Relaxed point defects in As7In8Te2Rb (P-4m2)

Each is one defect in a periodic cell, named by the atoms that it adds and removes. Nearby atoms may have rearranged, and its site needn't be the most stable one. Unless it was free, the lattice is the bulk crystal's, which may come from another functional.

One interstitial In atom (As35In41Rb5Te10, charge +1), relaxed in r2SCAN:
91
Lattice="-8.6919 -4.3459 0 -4.3459 8.6919 0 0 4.3459 -29.162" pbc="T T T"
In -10.88 4.339 -27.667
In -6.532 4.35 -27.68
In -2.184 4.346 -27.681
In -10.871 8.68 -27.675
In -6.526 8.692 -27.67
As -6.524 2.171 -26.183
As -10.86 6.512 -26.159
As -6.533 6.518 -26.163
As -2.176 6.509 -26.162
As -6.527 10.872 -26.168
In -8.686 2.191 -24.683
In -4.358 2.153 -24.687
In -4.354 6.495 -24.682
In -4.35 10.889 -24.683
In -8.694 6.513 -24.649
As -8.655 0.03 -23.163
As -4.374 4.312 -23.168
As -4.348 8.693 -23.215
As -8.659 4.336 -23.136
As -8.718 8.693 -23.144
In -2.168 4.343 -21.748
In -10.876 4.402 -21.728
In -6.51 8.628 -21.724
In -6.521 0.037 -21.599
In -6.499 4.296 -21.598
As -2.016 2.143 -20.279
As -2.319 6.542 -20.279
As -10.85 6.522 -20.151
As -6.506 6.503 -20.152
As -6.505 2.163 -19.983
In -8.936 2.181 -18.762
In -4.076 2.185 -18.739
In -8.676 6.489 -18.687
In -4.372 6.564 -18.612
In -4.297 10.804 -18.628
Te -8.901 -0.018 -16.942
Te -8.825 4.337 -16.895
Te -4.219 4.355 -16.906
Te -8.509 8.664 -16.924
Te -4.336 8.691 -16.794
In -6.516 2.073 -16.683
Rb -6.51 6.435 -14.597
Rb -10.908 6.635 -14.637
Rb -10.806 2.21 -14.455
Rb -2.275 2.155 -14.457
Rb -6.589 2.216 -13.427
Te -4.38 8.704 -12.357
Te -8.769 -0.135 -12.256
Te -4.334 -0.083 -12.277
Te -8.792 4.507 -12.25
Te -4.336 4.491 -12.244
In -6.545 -0.085 -10.505
In -10.965 4.349 -10.514
In -2.205 4.351 -10.454
In -6.565 4.451 -10.495
In -6.505 8.704 -10.535
As -6.554 2.18 -9.105
As -10.89 2.192 -9.006
As -2.214 2.161 -9.009
As -10.916 6.488 -8.975
As -6.536 6.575 -8.978
In -8.747 -2.166 -7.484
In -8.693 2.186 -7.538
In -4.409 2.164 -7.544
In -8.724 6.524 -7.493
In -4.357 6.521 -7.485
As -8.717 0.022 -6.021
As -4.387 0.011 -6.016
As -8.705 4.342 -6.017
As -4.375 4.329 -6.025
As -4.371 8.696 -5.997
In -6.55 0.002 -4.505
In -2.207 0.002 -4.512
In -10.879 4.346 -4.509
In -6.538 4.345 -4.508
In -2.199 4.346 -4.519
As -6.534 -2.172 -3.009
As -10.886 2.17 -3.015
As -6.54 2.174 -3.006
As -2.189 2.175 -3.014
As -6.542 6.52 -3.013
In -8.709 -2.179 -1.511
In -8.714 2.169 -1.51
In -4.362 2.176 -1.514
In -8.709 6.518 -1.506
In -4.367 6.517 -1.515
As -8.71 -0.005 -0.007
As -4.359 0.005 -0.01
As -8.7 4.343 -0.006
As -4.358 4.346 -0.007
As -4.355 8.685 -0.008

One interstitial In atom (As35In41Rb5Te10, charge +2, atomic moments summing to 0.6 μB), relaxed in r2SCAN:
91
Lattice="-8.6919 -4.3459 0 -4.3459 8.6919 0 0 4.3459 -29.162" pbc="T T T"
In -10.871 4.34 -27.707
In -6.515 4.35 -27.709
In -2.174 4.352 -27.707
In -10.864 8.691 -27.701
In -6.518 8.687 -27.705
As -6.514 2.179 -26.184
As -10.87 6.512 -26.183
As -6.522 6.517 -26.175
As -2.172 6.519 -26.172
As -6.519 10.867 -26.19
In -8.684 2.194 -24.7
In -4.339 2.161 -24.706
In -8.7 6.497 -24.7
In -4.348 6.518 -24.692
In -4.354 10.88 -24.705
As -8.673 0.021 -23.173
As -4.328 4.329 -23.173
As -8.709 8.672 -23.175
As -4.361 8.71 -23.175
As -8.691 4.345 -23.127
In -6.517 0.001 -21.677
In -6.488 4.333 -21.681
In -10.894 4.359 -21.682
In -2.147 4.4 -21.709
In -6.542 8.638 -21.71
As -2.174 2.172 -20.262
As -6.419 6.488 -20.146
As -2.275 6.549 -20.147
As -6.529 2.146 -20.018
As -10.853 6.545 -20.02
In -4.491 10.678 -18.651
In -8.861 2.337 -18.639
In -4.201 2.36 -18.646
In -8.524 6.35 -18.638
In -4.347 6.521 -18.51
In -6.519 0 -18.092
Te -9.07 -0.016 -16.851
Te -8.316 8.705 -16.851
Te -8.685 4.342 -16.715
Te -4.314 4.356 -16.722
Te -4.374 8.687 -16.722
Rb -6.508 2.184 -14.365
Rb -10.881 6.504 -14.374
Rb -10.879 2.207 -14.33
Rb -2.173 2.169 -14.261
Rb -6.501 6.483 -14.334
Te -8.681 0.021 -12.334
Te -4.352 -0.021 -12.336
Te -8.694 4.348 -12.32
Te -4.348 4.345 -12.306
Te -4.344 8.689 -12.308
In -6.518 -0.004 -10.545
In -10.86 4.347 -10.533
In -6.526 4.343 -10.535
In -2.162 4.349 -10.542
In -6.528 8.684 -10.544
As -10.862 2.171 -9.054
As -6.519 2.168 -9.059
As -2.175 2.171 -9.065
As -10.865 6.521 -9.054
As -6.522 6.517 -9.055
In -8.697 -2.178 -7.551
In -4.346 2.174 -7.552
In -8.688 2.17 -7.545
In -8.693 6.52 -7.544
In -4.346 6.518 -7.549
As -8.692 -0.004 -6.055
As -4.344 0.001 -6.053
As -8.691 4.345 -6.052
As -4.346 4.345 -6.054
As -4.345 8.69 -6.052
In -6.518 -0.002 -4.55
In -2.172 -0.001 -4.547
In -10.863 4.345 -4.548
In -6.519 4.346 -4.547
In -2.172 4.344 -4.55
As -6.516 -2.174 -3.043
As -10.865 2.171 -3.043
As -6.522 2.171 -3.045
As -2.17 2.172 -3.043
As -6.518 6.518 -3.042
In -4.348 2.172 -1.554
In -8.689 -2.175 -1.547
In -8.694 2.169 -1.545
In -8.69 6.516 -1.545
In -4.345 6.517 -1.546
As -8.693 -0.002 -0.028
As -4.344 0.002 -0.036
As -8.692 4.344 -0.029
As -4.349 4.34 -0.035
As -4.344 8.691 -0.03

Te in place of one Rb atom (As35In40Rb4Te11, charge +1), relaxed in r2SCAN:
90
Lattice="-8.6919 -4.3459 0 -4.3459 8.6919 0 0 4.3459 -29.162" pbc="T T T"
As -4.326 4.342 -29.157
In -10.843 4.341 -27.636
In -6.501 4.344 -27.636
In -2.152 4.343 -27.639
In -10.845 8.688 -27.637
In -6.499 8.69 -27.644
As -6.503 2.171 -26.129
As -10.848 6.516 -26.129
As -6.502 6.52 -26.132
As -2.155 6.513 -26.127
As -6.5 10.86 -26.133
In -8.674 2.166 -24.608
In -4.328 2.173 -24.618
In -8.674 6.521 -24.613
In -4.332 6.518 -24.614
In -4.331 10.858 -24.614
As -8.68 -0.012 -23.1
As -8.693 4.346 -23.107
As -4.339 4.345 -23.106
As -8.679 8.696 -23.101
As -4.336 8.688 -23.097
In -6.506 -0.023 -21.589
In -10.861 4.345 -21.581
In -6.52 4.337 -21.605
In -2.168 4.357 -21.596
In -6.51 8.702 -21.585
As -6.527 2.158 -20.094
As -2.166 2.193 -20.078
As -10.824 6.507 -20.052
As -6.499 6.51 -20.099
As -2.131 6.522 -20.064
In -4.359 2.142 -18.6
In -4.326 6.502 -18.603
In -4.328 10.923 -18.585
In -8.658 2.169 -18.533
In -8.63 6.494 -18.544
Te -4.564 4.319 -16.873
Te -4.498 8.726 -16.867
Te -8.849 8.674 -16.829
Te -8.842 0.027 -16.727
Te -8.798 4.306 -16.717
Rb -2.459 2.132 -14.779
Rb -6.563 6.485 -14.765
Rb -2.671 6.53 -14.842
Rb -10.946 6.578 -14.818
Te -8.03 2.178 -13.925
Te -4.299 -0.176 -12.381
Te -8.586 -0.128 -12.359
Te -4.323 4.269 -12.416
Te -8.603 4.484 -12.364
Te -4.331 8.851 -12.4
In -10.923 4.325 -10.579
In -2.238 4.364 -10.602
In -6.496 8.674 -10.604
In -6.361 -0.014 -10.542
In -6.366 4.348 -10.547
As -10.811 2.166 -9.094
As -6.47 2.166 -9.084
As -2.125 2.174 -9.119
As -10.803 6.492 -9.075
As -6.449 6.524 -9.075
In -8.655 -2.182 -7.569
In -8.64 2.165 -7.551
In -4.283 2.174 -7.561
In -8.627 6.502 -7.547
In -4.289 6.516 -7.541
As -8.658 -0.012 -6.068
As -4.304 -0.005 -6.068
As -8.65 4.334 -6.053
As -4.304 4.34 -6.055
As -4.306 8.693 -6.057
In -6.483 -0.002 -4.54
In -2.137 -0.006 -4.531
In -10.828 4.346 -4.526
In -6.479 4.339 -4.523
In -2.136 4.337 -4.525
As -6.488 -2.171 -3.032
As -10.836 2.168 -3.031
As -6.489 2.164 -3.029
As -2.142 2.165 -3.027
As -6.49 6.514 -3.029
In -8.663 -2.175 -1.503
In -8.666 2.169 -1.503
In -4.318 2.166 -1.502
In -8.665 6.518 -1.503
In -4.317 6.516 -1.503
As -8.67 -0.003 0.002
As -13.015 4.343 0.001
As -8.672 4.343 0
As -4.321 4.341 0.001

Te in place of one Rb atom (As35In40Rb4Te11, charge +3), loosely relaxed in r2SCAN:
90
Lattice="-8.6919 -4.3459 0 -4.3459 8.6919 0 0 4.3459 -29.162" pbc="T T T"
As -8.687 0.021 -29.156
As -8.693 4.365 -29.153
As -8.691 8.715 -29.154
As -4.346 8.714 -29.153
In -10.866 4.371 -27.656
In -6.517 4.38 -27.662
In -2.176 4.376 -27.669
In -10.864 8.721 -27.655
In -6.52 8.732 -27.658
As -6.516 2.208 -26.152
As -2.174 6.543 -26.152
As -6.526 6.556 -26.157
As -10.871 6.547 -26.15
As -6.531 10.904 -26.149
In -8.691 2.221 -24.674
In -4.353 2.207 -24.655
In -4.352 6.55 -24.677
In -8.696 6.557 -24.67
In -4.358 10.911 -24.671
As -8.679 0.052 -23.152
As -4.357 8.73 -23.168
As -8.696 4.392 -23.146
As -4.364 4.387 -23.142
As -8.711 8.72 -23.135
In -10.884 4.435 -21.7
In -6.532 4.375 -21.658
In -2.169 4.439 -21.707
In -6.523 8.691 -21.691
In -6.528 0.053 -21.647
As -2.163 2.222 -20.24
As -2.208 6.62 -20.18
As -6.545 2.207 -20.09
As -6.543 6.538 -20.116
As -10.898 6.576 -20.095
In -4.299 2.272 -18.755
In -8.76 2.33 -18.685
In -8.725 6.415 -18.653
In -4.35 6.556 -18.673
In -4.414 10.811 -18.691
Te -9.062 0.079 -16.862
Te -3.931 4.37 -16.926
Te -8.466 8.756 -16.888
Te -8.633 4.37 -16.771
Te -4.656 8.705 -16.84
Te -6.547 0.808 -15.761
Rb -2.331 6.675 -14.667
Rb -6.415 6.143 -14.53
Rb -10.849 6.195 -14.544
Rb -2.371 2.123 -14.367
Te -8.667 8.342 -12.374
Te -4.302 4.286 -12.29
Te -4.344 8.816 -12.327
Te -8.664 0.8 -12.185
Te -8.649 3.652 -12.138
In -6.538 8.652 -10.556
In -6.345 0.065 -10.493
In -10.98 4.287 -10.426
In -6.33 4.265 -10.378
In -2.25 4.45 -10.411
As -2.132 2.17 -9.093
As -10.864 6.538 -9.079
As -6.523 6.508 -9.034
As -6.425 2.132 -8.905
As -10.915 2.2 -8.878
In -8.685 -2.174 -7.524
In -8.67 2.175 -7.451
In -8.701 6.524 -7.515
In -4.222 2.179 -7.44
In -4.421 6.524 -7.407
As -8.684 -0.015 -6.016
As -4.309 -0.013 -6.006
As -4.33 4.343 -5.966
As -8.678 4.367 -6.013
As -4.355 8.724 -5.995
In -6.502 0.012 -4.506
In -2.163 0.013 -4.455
In -10.855 4.363 -4.497
In -6.516 4.353 -4.471
In -2.148 4.365 -4.467
As -6.512 -2.156 -3.011
As -10.854 2.198 -3
As -6.523 2.176 -3.002
As -2.172 2.192 -2.985
As -6.509 6.527 -2.988
In -8.683 -2.154 -1.492
In -8.689 2.192 -1.485
In -4.352 2.196 -1.489
In -8.693 6.536 -1.494
In -4.334 6.537 -1.487
As -4.348 0.021 -0.001

Te in place of one Rb atom (As35In40Rb4Te11, charge -1), loosely relaxed in r2SCAN:
90
Lattice="-8.6919 -4.3459 0 -4.3459 8.6919 0 0 4.3459 -29.162" pbc="T T T"
As -0.004 4.344 -29.154
In -10.878 4.341 -27.652
In -6.522 4.351 -27.655
In -2.177 4.347 -27.637
In -10.868 8.691 -27.642
In -6.53 8.705 -27.644
As -6.519 2.182 -26.138
As -10.891 6.511 -26.137
As -6.538 6.526 -26.143
As -2.185 6.523 -26.128
As -6.536 10.871 -26.115
In -8.691 2.192 -24.628
In -4.365 2.197 -24.593
In -8.716 6.515 -24.633
In -4.371 6.529 -24.623
In -4.362 10.862 -24.599
As -8.698 0.022 -23.123
As -8.698 4.357 -23.111
As -4.389 4.38 -23.088
As -8.739 8.686 -23.129
As -4.367 8.683 -23.094
In -6.544 0.018 -21.579
In -10.868 4.341 -21.594
In -2.18 4.414 -21.622
In -6.576 8.643 -21.617
In -6.56 4.384 -21.536
As -2.254 2.183 -20.218
As -10.969 6.518 -20.112
As -2.13 6.547 -20.066
As -6.546 2.184 -20.05
As -6.591 6.553 -20.01
In -4.506 10.827 -18.655
In -4.332 2.336 -18.612
In -4.321 6.528 -18.585
In -8.671 2.168 -18.461
In -8.859 6.521 -18.539
Te -8.701 -0.129 -16.883
Te -8.733 4.393 -16.758
Te -4.368 4.438 -16.807
Te -4.49 8.7 -16.839
Te -8.548 8.859 -16.747
Te -6.015 1.508 -15.218
Rb -10.774 2.185 -14.611
Rb -2.245 2.272 -14.456
Rb -10.898 6.607 -14.493
Rb -6.502 6.365 -14.446
Te -4.254 0.024 -12.305
Te -8.689 0.079 -12.349
Te -8.691 4.322 -12.339
Te -4.318 4.334 -12.309
Te -4.332 8.693 -12.344
In -6.487 0.022 -10.645
In -10.85 4.35 -10.589
In -6.51 4.308 -10.601
In -2.14 4.339 -10.581
In -6.499 8.625 -10.549
As -10.853 2.174 -9.064
As -6.502 2.154 -9.067
As -2.142 2.154 -9.072
As -10.853 6.542 -9.1
As -6.488 6.462 -9.044
In -8.671 -2.167 -7.581
In -8.68 2.173 -7.575
In -4.317 2.167 -7.584
In -8.685 6.516 -7.588
In -4.321 6.503 -7.554
As -8.683 0 -6.05
As -4.337 -0.007 -6.058
As -8.688 4.348 -6.055
As -4.333 8.694 -6.057
As -4.329 4.329 -6.043
In -6.51 -0.001 -4.551
In -2.164 -0.003 -4.554
In -6.512 4.343 -4.553
In -10.858 4.344 -4.547
In -2.16 4.338 -4.539
As -6.517 -2.173 -3.026
As -10.864 2.171 -3.025
As -6.519 2.171 -3.028
As -2.169 2.165 -3.022
As -6.516 6.517 -3.03
In -8.69 -2.178 -1.514
In -8.692 2.171 -1.517
In -4.348 2.173 -1.518
In -8.69 6.52 -1.519
In -4.346 6.52 -1.517
As -8.699 -0.002 0.001
As -4.344 0.001 0.001
As -8.698 4.347 0.001
As -4.358 4.346 -0.001

Te in place of one Rb atom (As35In40Rb4Te11, charge -3), relaxed in r2SCAN:
90
Lattice="-8.6919 -4.3459 0 -4.3459 8.6919 0 0 4.3459 -29.162" pbc="T T T"
As -4.359 13.025 -29.159
In -10.881 4.336 -27.649
In -6.531 4.335 -27.638
In -2.183 4.335 -27.635
In -10.873 8.685 -27.64
In -6.526 8.679 -27.645
As -6.533 2.164 -26.129
As -10.881 6.506 -26.144
As -6.531 6.51 -26.133
As -2.185 6.512 -26.138
As -6.524 10.847 -26.136
In -8.709 2.167 -24.598
In -4.352 2.15 -24.605
In -8.71 6.506 -24.607
In -4.357 6.518 -24.599
In -4.352 10.851 -24.598
As -8.722 -0.009 -23.109
As -8.702 4.339 -23.103
As -4.338 4.331 -23.121
As -8.714 8.672 -23.11
As -4.349 8.685 -23.092
In -6.547 -0.038 -21.578
In -6.508 4.331 -21.596
In -6.534 8.698 -21.566
In -10.869 4.343 -21.537
In -2.191 4.317 -21.54
As -6.543 2.156 -20.101
As -10.958 6.515 -20.066
As -6.472 6.501 -20.123
As -2.214 2.153 -20.046
As -2.145 6.503 -20.048
In -8.699 6.528 -18.681
In -4.403 2.141 -18.53
In -8.66 2.201 -18.496
In -4.329 6.505 -18.525
In -4.421 11.035 -18.417
Te -8.66 4.449 -16.879
Te -8.677 8.608 -16.879
Te -4.369 4.335 -16.8
Te -4.346 8.698 -16.786
Te -8.396 0.166 -16.583
Te -6.681 1.937 -14.668
Rb -2.297 2.166 -14.661
Rb -10.743 2.253 -14.655
Rb -6.525 6.321 -14.555
Rb -10.805 6.67 -14.503
Te -8.674 0.179 -12.419
Te -4.338 4.292 -12.362
Te -4.291 0.068 -12.337
Te -8.748 4.328 -12.311
Te -4.365 8.712 -12.347
In -6.521 0.049 -10.667
In -2.121 4.286 -10.657
In -6.515 4.294 -10.649
In -10.885 4.381 -10.575
In -6.536 8.624 -10.573
As -10.903 2.148 -9.113
As -2.182 2.136 -9.069
As -6.532 2.168 -9.063
As -6.515 6.447 -9.071
As -10.905 6.58 -9.09
In -8.717 -2.16 -7.575
In -8.743 2.179 -7.613
In -4.344 2.156 -7.584
In -8.715 6.518 -7.615
In -4.344 6.5 -7.582
As -8.715 0.016 -6.054
As -4.362 -0.02 -6.055
As -8.718 4.348 -6.071
As -4.358 8.688 -6.064
As -4.355 4.329 -6.049
In -6.537 -0.01 -4.561
In -2.185 -0.007 -4.561
In -10.881 4.343 -4.556
In -6.541 4.34 -4.571
In -2.186 4.34 -4.542
As -6.538 -2.18 -3.028
As -10.882 2.171 -3.025
As -6.536 2.166 -3.042
As -2.188 2.161 -3.026
As -6.537 6.51 -3.039
In -8.708 -2.186 -1.512
In -8.704 2.166 -1.52
In -4.367 2.16 -1.524
In -8.706 6.513 -1.521
In -4.366 6.512 -1.519
As -8.704 -0.007 -0.003
As -4.357 -0.01 -0.001
As -8.702 4.34 -0.004
As -4.36 4.333 -0.012

Te in place of one Rb atom (As35In40Rb4Te11, charge -2, atomic moments summing to 0.6 μB), loosely relaxed in r2SCAN:
90
Lattice="-8.6919 -4.3459 0 -4.3459 8.6919 0 0 4.3459 -29.162" pbc="T T T"
As -4.358 13.028 -29.157
In -10.877 4.341 -27.646
In -6.528 4.339 -27.639
In -2.183 4.341 -27.636
In -10.87 8.687 -27.643
In -6.525 8.686 -27.646
As -6.526 2.166 -26.131
As -10.875 6.513 -26.137
As -6.528 6.516 -26.134
As -2.185 6.518 -26.132
As -6.524 10.856 -26.134
In -8.702 2.176 -24.607
In -4.35 2.164 -24.607
In -8.703 6.518 -24.609
In -4.358 6.523 -24.602
In -4.352 10.861 -24.603
As -8.714 0.003 -23.11
As -8.697 4.348 -23.108
As -4.338 4.341 -23.115
As -8.703 8.688 -23.106
As -4.353 8.693 -23.099
In -6.539 -0.004 -21.586
In -10.871 4.344 -21.565
In -6.511 4.347 -21.594
In -2.182 4.338 -21.552
In -6.528 8.71 -21.565
As -6.535 2.175 -20.089
As -2.206 2.174 -20.051
As -10.916 6.524 -20.1
As -6.471 6.516 -20.116
As -2.151 6.523 -20.058
In -8.69 6.516 -18.668
In -8.672 2.234 -18.513
In -4.39 2.168 -18.526
In -4.326 6.524 -18.529
In -4.367 10.974 -18.491
Te -8.657 4.45 -16.856
Te -8.658 8.619 -16.899
Te -4.361 4.36 -16.799
Te -4.338 8.716 -16.791
Te -8.53 0.128 -16.646
Te -6.78 1.791 -14.781
Rb -2.315 2.173 -14.622
Rb -10.743 2.256 -14.601
Rb -6.512 6.374 -14.553
Rb -10.829 6.653 -14.522
Te -8.741 0.093 -12.362
Te -4.309 0.046 -12.336
Te -8.727 4.345 -12.315
Te -4.34 4.316 -12.341
Te -4.358 8.715 -12.349
In -6.538 0.022 -10.665
In -6.516 4.297 -10.627
In -2.163 4.281 -10.596
In -10.88 4.353 -10.583
In -6.537 8.624 -10.583
As -10.896 2.149 -9.089
As -2.191 2.119 -9.054
As -6.531 2.15 -9.072
As -6.515 6.458 -9.068
As -10.889 6.551 -9.098
In -8.707 -2.172 -7.584
In -4.357 2.147 -7.573
In -8.725 2.166 -7.6
In -8.71 6.51 -7.605
In -4.348 6.506 -7.571
As -8.707 -0.001 -6.057
As -8.71 4.34 -6.068
As -4.353 4.328 -6.051
As -4.352 8.689 -6.057
As -4.361 -0.027 -6.049
In -6.534 -0.014 -4.554
In -2.181 -0.007 -4.556
In -10.873 4.34 -4.552
In -6.534 4.338 -4.563
In -2.183 4.335 -4.547
As -6.532 -2.183 -3.024
As -10.877 2.166 -3.028
As -6.533 2.164 -3.035
As -2.184 2.162 -3.025
As -6.53 6.51 -3.035
In -8.704 -2.185 -1.512
In -8.702 2.164 -1.519
In -4.362 2.164 -1.52
In -8.701 6.514 -1.518
In -4.36 6.513 -1.519
As -8.702 -0.008 0.001
As -4.354 -0.007 0.002
As -8.699 4.339 -0.003
As -4.356 4.338 -0.007

Te in place of one In atom (As35In39Rb5Te11, charge +1), relaxed in r2SCAN:
90
Lattice="-8.6919 -4.3459 0 -4.3459 8.6919 0 0 4.3459 -29.162" pbc="T T T"
In -10.862 4.348 -27.673
In -6.517 4.348 -27.67
In -2.174 4.344 -27.671
In -10.867 8.693 -27.67
In -6.519 8.692 -27.673
As -6.518 2.175 -26.145
As -10.865 6.52 -26.148
As -6.512 6.521 -26.146
As -2.173 6.521 -26.149
As -6.526 10.864 -26.148
In -8.693 2.175 -24.652
In -8.688 6.536 -24.656
In -4.351 10.854 -24.656
In -4.349 2.172 -24.642
In -4.34 6.526 -24.644
As -8.693 -0.008 -23.137
As -4.341 4.349 -23.118
As -8.692 4.36 -23.138
As -8.676 8.696 -23.107
As -4.361 8.693 -23.111
In -2.16 4.29 -21.633
In -10.859 4.415 -21.649
In -6.526 4.409 -21.644
In -10.872 8.634 -21.648
In -6.517 8.697 -21.586
As -6.462 2.176 -20.178
As -2.225 6.53 -20.173
As -2.179 2.17 -20.057
As -10.872 6.523 -20.055
As -6.502 6.526 -20.066
In -8.68 6.569 -18.575
Te -8.689 2.154 -18.534
In -4.346 2.173 -18.528
In -4.344 6.513 -18.525
In -4.356 10.82 -18.544
Te -4.353 4.342 -16.779
Te -8.724 8.694 -16.774
Te -4.32 8.675 -16.767
Te -8.682 4.454 -16.695
Te -8.705 -0.155 -16.626
Rb -2.213 2.124 -14.468
Rb -6.507 2.166 -14.488
Rb -6.485 6.55 -14.476
Rb -2.188 6.508 -14.486
Rb -10.865 6.508 -14.441
Te -8.698 -0.001 -12.37
Te -4.347 -0.014 -12.351
Te -8.686 4.333 -12.372
Te -4.346 4.336 -12.363
Te -4.347 8.694 -12.352
In -6.527 0 -10.59
In -10.859 4.346 -10.592
In -6.517 4.348 -10.593
In -2.174 4.345 -10.591
In -6.519 8.693 -10.58
As -10.86 2.173 -9.09
As -6.521 2.174 -9.091
As -2.173 2.176 -9.085
As -10.864 6.518 -9.089
As -6.519 6.517 -9.086
In -8.69 -2.176 -7.576
In -8.69 2.172 -7.575
In -4.349 2.174 -7.577
In -8.691 6.519 -7.577
In -4.342 6.517 -7.579
As -8.69 -0.001 -6.068
As -4.345 0.001 -6.069
As -8.692 4.346 -6.067
As -4.346 4.346 -6.067
As -4.345 8.689 -6.068
In -6.517 0.001 -4.556
In -2.172 -0.001 -4.557
In -10.864 4.346 -4.556
In -6.519 4.347 -4.555
In -2.171 4.345 -4.557
As -6.518 -2.173 -3.04
As -10.864 2.172 -3.042
As -6.518 2.174 -3.04
As -2.172 2.173 -3.04
As -6.519 6.52 -3.04
In -8.692 -2.173 -1.533
In -8.692 2.174 -1.533
In -4.345 2.174 -1.532
In -8.692 6.518 -1.532
In -4.344 6.519 -1.534
As -8.689 0.001 -0.013
As -4.346 0 -0.013
As -0.001 0.001 -0.011
As -8.693 4.345 -0.011
As -4.345 4.348 -0.012

As in place of one Rb atom (As36In40Rb4Te10, charge +2), loosely relaxed in r2SCAN:
90
Lattice="-8.6919 -4.3459 0 -4.3459 8.6919 0 0 4.3459 -29.162" pbc="T T T"
As -8.688 0.026 -29.158
As -8.693 4.368 -29.159
As -8.692 8.716 -29.158
As -4.347 8.714 -29.155
In -2.176 4.382 -27.653
In -10.867 4.376 -27.647
In -6.522 4.379 -27.649
In -10.864 8.725 -27.645
In -6.522 8.732 -27.646
As -6.523 2.209 -26.137
As -10.877 6.552 -26.138
As -6.527 6.554 -26.144
As -2.181 6.552 -26.137
As -6.534 10.907 -26.138
In -8.699 2.215 -24.639
In -4.359 2.224 -24.626
In -8.701 6.563 -24.644
In -4.357 6.56 -24.64
In -4.363 10.909 -24.639
As -8.715 0.044 -23.118
As -8.708 4.393 -23.13
As -4.366 4.4 -23.107
As -8.705 8.734 -23.119
As -4.378 8.737 -23.126
In -10.892 4.395 -21.655
In -6.536 0.053 -21.639
In -6.548 4.43 -21.621
In -2.19 4.412 -21.615
In -6.541 8.745 -21.613
As -6.541 2.229 -20.13
As -2.205 2.232 -20.088
As -10.906 6.561 -20.115
As -6.582 6.589 -20.064
As -2.22 6.596 -20.105
In -8.715 2.288 -18.666
In -4.397 2.276 -18.62
In -8.781 6.456 -18.588
In -4.39 6.543 -18.602
In -4.368 10.817 -18.622
Te -8.784 0.077 -16.842
Te -8.576 4.349 -16.793
Te -4.263 4.392 -16.827
Te -4.546 8.715 -16.794
Te -8.812 8.757 -16.784
As -6.664 0.593 -15.417
Rb -2.251 6.598 -14.825
Rb -2.359 2.139 -14.575
Rb -10.75 6.053 -14.554
Rb -6.445 6.27 -14.572
Te -4.306 -0.306 -12.395
Te -4.279 4.284 -12.358
Te -4.329 8.799 -12.357
Te -8.592 0.81 -12.316
Te -8.636 3.716 -12.166
In -6.518 8.663 -10.593
In -6.346 0.073 -10.541
In -10.96 4.293 -10.466
In -2.19 4.449 -10.524
In -6.307 4.273 -10.445
As -2.107 2.189 -9.135
As -10.851 6.545 -9.109
As -6.505 6.506 -9.071
As -6.417 2.143 -8.949
As -10.883 2.18 -8.94
In -8.671 -2.173 -7.555
In -8.656 2.175 -7.488
In -4.207 2.185 -7.494
In -8.681 6.523 -7.55
In -4.39 6.51 -7.463
As -8.674 -0.014 -6.038
As -4.297 -0.006 -6.043
As -4.323 4.341 -5.997
As -8.674 4.366 -6.038
As -4.339 8.713 -6.034
In -6.49 0.012 -4.531
In -2.151 0.006 -4.491
In -10.851 4.36 -4.518
In -6.51 4.352 -4.497
In -2.145 4.362 -4.491
As -6.506 -2.156 -3.027
As -10.853 2.195 -3.014
As -6.515 2.175 -3.019
As -2.166 2.185 -3.007
As -6.503 6.526 -3.006
In -8.68 -2.151 -1.501
In -8.684 2.194 -1.495
In -4.345 2.194 -1.497
In -8.687 6.539 -1.501
In -4.333 6.539 -1.491
As -4.349 0.021 0.001
